Relaxed surfaces of BaPbB2O6 (R-3)

Miller indices refer to the conventional cell with roughly a = 5.2 Å, c = 18.5 Å. A slab's termination, or an adsorbate's site, needn't be the most stable one. Unless it was free, the lattice is the bulk crystal's, which may come from another functional.

A (10-14) slab with CO added as an adsorbate (12 B, 6 Ba, 1 C, 37 O and 6 Pb atoms), relaxed in r2SCAN with the first 34 atoms held:
62
Lattice="5.112 8.4625 0 -5.112 8.4625 0 0 0 24.3053" pbc="T T F"
O 0.989 4.663 7.045
O 0.989 13.126 7.045
O -0.279 8.768 7.168
O 4.833 8.768 7.168
B 0.116 1.489 7.613
Ba -2.643 7.664 7.625
Ba 2.469 7.664 7.625
B 0.116 9.951 7.613
O -3.586 10.185 7.629
O 1.526 10.185 7.629
O -1.256 5.262 7.729
O -1.256 13.724 7.729
B 0.119 5.269 7.926
Pb -2.517 11.998 7.925
Pb 2.595 11.998 7.925
B 0.119 13.732 7.926
O -0.666 2.463 8.257
O -0.666 10.925 8.257
O 0.669 6.049 8.915
O 0.669 14.512 8.915
O 2.101 3.658 9.995
O 2.101 12.121 9.995
O -1.723 7.67 10.167
O 3.389 7.67 10.167
O -3.939 8.324 10.774
O 1.173 8.324 10.774
Ba 0 2.286 10.903
B -2.536 4.64 10.852
B 2.576 4.64 10.852
Pb 0 6.518 10.903
Ba 0 10.749 10.903
Pb 0 14.98 10.903
O -1.173 4.711 11.031
O -1.173 13.173 11.031
B -2.569 8.407 10.987
B 2.539 8.388 10.957
O 1.737 5.406 11.625
O 1.721 13.807 11.653
O -2.099 9.35 11.836
O 3.026 9.373 11.8
O -0.737 15.432 12.912
O -0.479 7.08 13.006
O 1.192 2.734 13.411
O -0.82 11.307 13.47
O -1.178 3.02 13.709
B 0.077 16.129 13.777
O -3.716 7.522 13.886
Pb 2.977 9.617 13.909
O 0.968 9.999 13.929
B 0.16 3.469 13.953
Ba 2.939 4.924 13.983
Pb -2.455 9.57 14.024
B 0.18 7.185 14.104
B 0.359 11.29 14.168
Ba -2.383 5.338 14.264
O 0.318 4.665 14.543
O 1.549 7.323 14.555
O 4.583 8.586 14.667
O 0.874 12.264 14.891
O -0.329 7.359 15.455
C 0.965 7.463 15.826
O 1.496 7.626 16.865

A (10-14) slab with CO added as an adsorbate (12 B, 6 Ba, 1 C, 37 O and 6 Pb atoms), relaxed in r2SCAN with the first 34 atoms held:
62
Lattice="5.112 8.4625 0 -5.112 8.4625 0 0 0 24.3053" pbc="T T F"
O 0.989 4.663 7.045
O 0.989 13.126 7.045
O -0.279 8.768 7.168
O 4.833 8.768 7.168
B 0.116 1.489 7.613
Ba -2.643 7.664 7.625
Ba 2.469 7.664 7.625
B 0.116 9.951 7.613
O -3.586 10.185 7.629
O 1.526 10.185 7.629
O -1.256 5.262 7.729
O -1.256 13.724 7.729
B 0.119 5.269 7.926
Pb -2.517 11.998 7.925
Pb 2.595 11.998 7.925
B 0.119 13.732 7.926
O -0.666 2.463 8.257
O -0.666 10.925 8.257
O 0.669 6.049 8.915
O 0.669 14.512 8.915
O 2.101 3.658 9.995
O 2.101 12.121 9.995
O -1.723 7.67 10.167
O 3.389 7.67 10.167
O -3.939 8.324 10.774
O 1.173 8.324 10.774
Ba 0 2.286 10.903
B -2.536 4.64 10.852
B 2.576 4.64 10.852
Pb 0 6.518 10.903
Ba 0 10.749 10.903
Pb 0 14.98 10.903
O -1.173 4.711 11.031
O -1.173 13.173 11.031
B -2.564 8.419 10.971
B 2.525 8.37 10.964
O 1.746 5.41 11.615
O 1.718 13.791 11.659
O 2.997 9.347 11.843
O -2.112 9.39 11.805
O -0.423 7.039 12.961
O -0.61 15.416 12.959
O 1.389 2.76 13.291
O -0.974 2.864 13.509
O 0.153 9.312 13.499
B 0.24 7.926 13.77
B 0.265 16.042 13.815
B 0.303 3.359 13.888
O -3.532 7.369 13.914
Pb 3.181 9.476 13.936
Ba 2.893 4.956 14.019
Pb -2.465 9.502 14.019
O -0.404 11.537 13.996
Ba -2.068 5.245 14.086
B 0.453 10.54 14.137
O 1.739 7.553 14.178
O 0.378 4.468 14.628
O 4.852 8.553 14.695
O 1.687 10.68 14.755
O -0.048 7.577 15.295
C 1.211 7.249 15.432
O 1.845 6.757 16.324

A (10-14) slab (12 B, 6 Ba, 36 O and 6 Pb atoms), relaxed in r2SCAN with the first 34 atoms held:
60
Lattice="5.112 8.4625 0 -5.112 8.4625 0 0 0 24.3053" pbc="T T F"
O 0.989 4.663 7.045
O 0.989 13.126 7.045
O -0.279 8.768 7.168
O 4.833 8.768 7.168
B 0.116 1.489 7.613
Ba -2.643 7.664 7.625
Ba 2.469 7.664 7.625
B 0.116 9.951 7.613
O -3.586 10.185 7.629
O 1.526 10.185 7.629
O -1.256 5.262 7.729
O -1.256 13.724 7.729
B 0.119 5.269 7.926
Pb -2.517 11.998 7.925
Pb 2.595 11.998 7.925
B 0.119 13.732 7.926
O -0.666 2.463 8.257
O -0.666 10.925 8.257
O 0.669 6.049 8.915
O 0.669 14.512 8.915
O 2.101 3.658 9.995
O 2.101 12.121 9.995
O -1.723 7.67 10.167
O 3.389 7.67 10.167
O -3.939 8.324 10.774
O 1.173 8.324 10.774
Ba 0 2.286 10.903
B -2.536 4.64 10.852
B 2.576 4.64 10.852
Pb 0 6.518 10.903
Ba 0 10.749 10.903
Pb 0 14.98 10.903
O -1.173 4.711 11.031
O -1.173 13.173 11.031
B -2.576 8.395 10.953
B 2.536 8.395 10.953
O 1.724 5.365 11.64
O 1.723 13.826 11.64
O -2.099 9.375 11.81
O 3.012 9.376 11.81
O -0.662 6.984 12.894
O -0.664 15.448 12.894
O 0.681 2.107 13.549
O 0.68 10.567 13.551
B -0.109 7.762 13.883
Pb -2.585 9.496 13.882
Pb 2.528 9.494 13.882
B -0.109 16.226 13.884
O -3.848 7.768 14.083
O 1.264 7.767 14.083
O -1.511 2.847 14.168
B -0.103 3.078 14.193
Ba -2.458 5.364 14.185
Ba 2.651 5.365 14.182
O -1.511 11.311 14.169
B -0.101 11.54 14.197
O 0.294 4.26 14.643
O 0.298 12.719 14.651
O -0.979 8.372 14.765
O 4.135 8.374 14.766
